Relaxed structures: I41/amd TbPO4(110) on 4H SiC(10-10)

2 cells of TbPO4(110) on 2 of SiC(10-10), with [001] along [1-210]; the film is strained by +3.4% and +1.8% in the plane and −3.4% along its normal. The learned potential PET-MAD placed the film on the substrate, for up to three pairs of terminations. DFT then relaxed up to 6 Å on each side of the interface, with the rest of the substrate held and the rest of the film rigid, and the same atoms of each slab alone.

The interface (56 C, 64 O, 16 P, 56 Si and 16 Tb atoms), relaxed in r2SCAN+rVV10:
208
Lattice="6.1479 0 0 0 10.0628 0 0 0 50.4" pbc="T T F"
C 1.536 0.694 6.683
C 4.61 0.694 6.683
Si 1.536 2.399 6.745
Si 4.61 2.399 6.745
C 3.072 3.258 7.302
C 6.146 3.258 7.302
Si 3.072 9.985 7.293
Si 6.146 9.985 7.293
C 3.071 8.194 7.529
C 6.146 8.194 7.529
Si 3.072 5.066 7.598
Si 6.146 5.066 7.598
C 1.536 5.689 8.336
C 4.61 5.689 8.336
Si 1.535 7.62 8.264
Si 4.609 7.62 8.264
C 3.073 0.627 9.21
C 6.147 0.627 9.21
Si 0 2.467 9.245
Si 3.074 2.467 9.245
Si 1.536 0.002 10.081
Si 4.61 0.002 10.081
C 1.536 3.169 10.069
C 4.61 3.169 10.069
Si 1.537 5.047 10.141
Si 4.611 5.047 10.141
C 1.536 8.179 10.117
C 4.61 8.179 10.117
C 3.073 5.664 10.985
C 6.147 5.664 10.985
Si 0 7.579 10.979
Si 3.074 7.579 10.979
C 1.537 0.625 11.875
C 4.611 0.625 11.875
Si 1.537 2.516 11.875
Si 4.611 2.516 11.875
Si 0 0.001 12.762
Si 3.074 0.001 12.762
C 0 3.147 12.762
C 3.074 3.147 12.762
Si 0 5.033 12.762
Si 3.074 5.033 12.762
C 0 8.178 12.762
C 3.074 8.178 12.762
C 1.537 5.656 13.649
C 4.611 5.656 13.649
Si 1.537 7.548 13.649
Si 4.611 7.548 13.649
C 0 0.625 14.537
C 3.074 0.625 14.537
Si 0 2.516 14.537
Si 3.074 2.516 14.537
Si 1.537 0.001 15.424
Si 4.611 0.001 15.424
C 1.537 3.147 15.424
C 4.611 3.147 15.424
Si 1.537 5.033 15.424
Si 4.611 5.033 15.424
C 1.537 8.178 15.424
C 4.611 8.178 15.424
C 0 5.656 16.311
C 3.074 5.656 16.311
Si 0 7.548 16.311
Si 3.074 7.548 16.311
C 1.537 0.625 17.199
C 4.611 0.625 17.199
Si 1.537 2.516 17.199
Si 4.611 2.516 17.199
Si 0 0.001 18.086
Si 3.074 0.001 18.086
C 0 3.147 18.086
C 3.074 3.147 18.086
Si 0 5.033 18.086
Si 3.074 5.033 18.086
C 0 8.178 18.086
C 3.074 8.178 18.086
C 1.537 5.656 18.974
C 4.611 5.656 18.974
Si 1.537 7.548 18.974
Si 4.611 7.548 18.974
C 0.014 0.631 19.871
C 3.088 0.628 19.888
Si 3.073 2.524 19.87
Si 6.147 2.523 19.878
C 1.538 3.137 20.739
Si 1.515 5.02 20.748
C 1.54 8.186 20.731
C 4.626 8.192 20.74
Si 1.548 0.002 20.76
Si 4.637 0.009 20.764
C 4.603 3.138 20.763
Si 4.595 5.02 20.752
C 3.053 5.662 21.596
C 6.113 5.666 21.645
Si 0.007 7.542 21.617
Si 3.086 7.54 21.582
C 1.564 0.638 22.58
C 4.683 0.641 22.597
Si 1.569 2.54 22.573
Si 4.579 2.544 22.625
C 0.013 3.233 23.211
C 3.099 8.172 23.326
C 3.046 3.173 23.427
Si 2.991 5.011 23.365
C 0.043 8.174 23.393
Si 0.069 10.015 23.4
Si 3.126 10.047 23.394
Si 6.138 5.043 23.466
C 4.509 5.699 24.241
Si 1.598 7.497 24.152
C 1.508 5.699 24.298
Si 4.618 7.597 24.332
O 0.174 0.181 25.261
O 3.971 5.218 25.614
O 1.879 8.367 25.686
O 5.731 3.377 25.839
P 1.068 9.514 26.34
Tb 1.613 4.427 26.36
Tb 4.181 9.506 26.452
P 4.784 4.28 26.568
O 2.112 0.355 27.011
O 3.6 3.612 27.323
O 0.111 8.867 27.335
O 5.665 5.213 27.425
O 5.012 1.159 27.88
O 1.969 6.138 27.872
O 0.903 2.785 28.028
O 3.85 7.868 27.951
Tb 2.923 1.948 28.818
P 6.014 1.929 28.78
P 2.903 6.968 28.767
Tb 5.986 6.985 28.765
O 0.801 1.006 29.608
O 3.88 6.116 29.606
O 1.917 7.811 29.611
O 5.05 2.761 29.667
O 3.492 0.26 30.268
O 2.366 3.582 30.307
O 0.428 5.309 30.287
O 5.419 8.611 30.302
P 1.385 4.448 31.137
Tb 4.459 4.449 31.138
Tb 1.385 9.481 31.138
P 4.459 9.48 31.137
O 5.432 0.267 31.98
O 0.411 3.602 31.982
O 2.358 5.299 31.98
O 3.485 8.633 31.982
O 1.949 1.086 32.64
O 3.896 2.783 32.642
O 5.022 6.117 32.64
O 0.822 7.814 32.642
P 2.921 1.934 33.486
Tb 5.996 1.934 33.486
Tb 2.922 6.965 33.486
P 5.995 6.965 33.486
O 3.883 1.06 34.322
O 1.959 2.809 34.32
O 0.809 6.091 34.322
O 5.032 7.84 34.32
O 0.422 0.289 35.001
O 5.421 3.574 35.003
O 3.496 5.321 35.001
O 2.348 8.606 35.003
Tb 1.385 4.449 35.84
P 4.459 4.448 35.838
P 1.385 9.48 35.838
Tb 4.459 9.481 35.84
O 2.358 0.267 36.682
O 3.485 3.602 36.683
O 5.432 5.299 36.682
O 0.411 8.633 36.683
O 5.022 1.086 37.342
O 0.822 2.783 37.343
O 1.949 6.117 37.342
O 3.896 7.814 37.343
Tb 2.922 1.934 38.188
P 5.995 1.934 38.187
P 2.921 6.965 38.187
Tb 5.996 6.965 38.188
O 0.818 1.083 39.037
O 5.024 2.784 39.038
O 3.892 6.114 39.037
O 1.95 7.815 39.038
O 3.486 0.262 39.67
O 2.357 3.603 39.673
O 0.412 5.294 39.67
O 5.431 8.634 39.673
P 1.384 4.449 40.517
Tb 4.458 4.451 40.537
Tb 1.384 9.482 40.537
P 4.458 9.481 40.517
O 5.422 0.29 41.356
O 0.419 3.582 41.359
O 2.348 5.321 41.356
O 3.493 8.613 41.359
O 2.002 0.994 42.076
O 3.84 2.878 42.079
O 5.075 6.025 42.076
O 0.766 7.91 42.079
Tb 5.995 1.933 42.763
Tb 2.921 6.965 42.763
P 2.92 1.936 42.972
P 5.994 6.967 42.972
O 4.014 1.216 43.764
O 1.825 2.651 43.764
O 0.94 6.247 43.764
O 4.899 7.683 43.764

The strained slab of I41/amd TbPO4(110) alone (64 O, 16 P and 16 Tb atoms), relaxed in r2SCAN+rVV10:
96
Lattice="6.1479 0 0 0 10.0628 0 0 0 32" pbc="T T F"
O 0.305 0.151 6.886
O 5.56 3.743 6.888
O 3.379 5.182 6.886
O 2.486 8.775 6.888
P 4.47 4.463 7.683
P 1.395 9.495 7.683
Tb 1.395 4.464 7.862
Tb 4.47 9.495 7.862
O 2.311 0.377 8.573
O 3.554 3.521 8.576
O 5.385 5.409 8.573
O 0.48 8.552 8.576
O 5.042 1.078 9.293
O 0.824 2.819 9.295
O 1.968 6.11 9.293
O 3.897 7.85 9.295
Tb 2.933 1.948 10.119
P 6.007 1.948 10.136
P 2.933 6.979 10.136
Tb 6.007 6.979 10.119
O 0.827 1.099 10.981
O 5.038 2.795 10.983
O 3.901 6.13 10.981
O 1.965 7.826 10.983
O 3.503 0.283 11.622
O 2.363 3.61 11.625
O 0.429 5.314 11.622
O 5.437 8.641 11.625
P 1.396 4.463 12.475
Tb 4.47 4.464 12.476
Tb 1.396 9.495 12.476
P 4.47 9.494 12.475
O 5.444 0.282 13.318
O 0.422 3.616 13.32
O 2.369 5.313 13.318
O 3.496 8.648 13.32
O 1.96 1.101 13.978
O 3.907 2.797 13.98
O 5.034 6.132 13.978
O 0.833 7.829 13.98
P 2.933 1.948 14.824
Tb 6.008 1.948 14.824
Tb 2.934 6.98 14.824
P 6.007 6.98 14.824
O 3.895 1.074 15.66
O 1.97 2.823 15.658
O 0.821 6.106 15.66
O 5.044 7.855 15.658
O 0.434 0.304 16.339
O 5.433 3.589 16.341
O 3.508 5.335 16.339
O 2.359 8.62 16.341
Tb 1.396 4.464 17.178
P 4.47 4.463 17.177
P 1.396 9.494 17.177
Tb 4.47 9.495 17.178
O 2.369 0.282 18.02
O 3.496 3.616 18.022
O 5.444 5.313 18.02
O 0.422 8.648 18.022
O 5.034 1.101 18.68
O 0.833 2.797 18.682
O 1.96 6.132 18.68
O 3.907 7.829 18.682
Tb 2.934 1.948 19.526
P 6.007 1.948 19.526
P 2.933 6.98 19.526
Tb 6.008 6.98 19.526
O 0.83 1.097 20.375
O 5.036 2.798 20.376
O 3.904 6.129 20.375
O 1.962 7.83 20.376
O 3.497 0.277 21.009
O 2.368 3.617 21.011
O 0.423 5.308 21.009
O 5.442 8.649 21.011
P 1.395 4.464 21.855
Tb 4.47 4.465 21.875
Tb 1.395 9.497 21.875
P 4.47 9.495 21.855
O 5.434 0.304 22.694
O 0.43 3.596 22.697
O 2.36 5.336 22.694
O 3.504 8.628 22.697
O 2.013 1.008 23.414
O 3.851 2.893 23.418
O 5.087 6.04 23.414
O 0.777 7.924 23.418
Tb 6.006 1.948 24.101
Tb 2.932 6.979 24.101
P 2.932 1.95 24.31
P 6.006 6.981 24.31
O 4.026 1.23 25.102
O 1.836 2.666 25.102
O 0.952 6.262 25.102
O 4.91 7.697 25.102
